Relaxed surfaces of GeSe (Cmc21)

Miller indices refer to the conventional cell with roughly a = 3.8 Å, b = 11.1 Å, c = 4.5 Å. A slab's termination, or an adsorbate's site, needn't be the most stable one. Unless it was free, the lattice is the bulk crystal's, which may come from another functional.

A (010) slab (6 Ge and 6 Se atoms), relaxed in r2SCAN+D4:
12
Lattice="3.8201 0 0 0 4.533 0 0 0 27.7463" pbc="T T F"
Ge 0 2.252 6.983
Se 1.91 3.97 7.114
Se 0 1.708 9.449
Ge 1.91 4.525 9.591
Ge 1.91 2.289 12.547
Se 0 3.995 12.718
Se 1.91 1.729 15.028
Ge 0 0.022 15.199
Ge 0 2.259 18.155
Se 1.91 3.975 18.298
Se 0 1.703 20.632
Ge 1.91 4.518 20.764
